Relaxed crystal structures

BiI2F (P-3m1), relaxed in r2SCAN+rVV10:
{"group": "P-3m1", "cell": {"a": 5.414, "c": 4.585}, "sites": [["Bi", "1a", 0, 0, 0], ["F", "1b", 0, 0, 0.5], ["I", "2d", "1/3", "2/3", 0.232]]}

BiICl2 (Cmcm), relaxed in r2SCAN+rVV10:
{"group": "Cmcm", "cell": {"a": 4.139, "b": 13.158, "c": 8.583}, "sites": [["Bi", "4c", 0, 0.2273, 0.25], ["I", "4c", 0, 0.5592, 0.25], ["Cl", "8f", 0, 0.161, 0.5672]]}

CsBiBr2 (P4/mmm), relaxed in r2SCAN:
{"group": "P4/mmm", "cell": {"a": 6.137, "c": 3.909}, "sites": [["Bi", "1a", 0, 0, 0], ["Cs", "1d", 0.5, 0.5, 0.5], ["Br", "2f", 0, 0.5, 0]]}
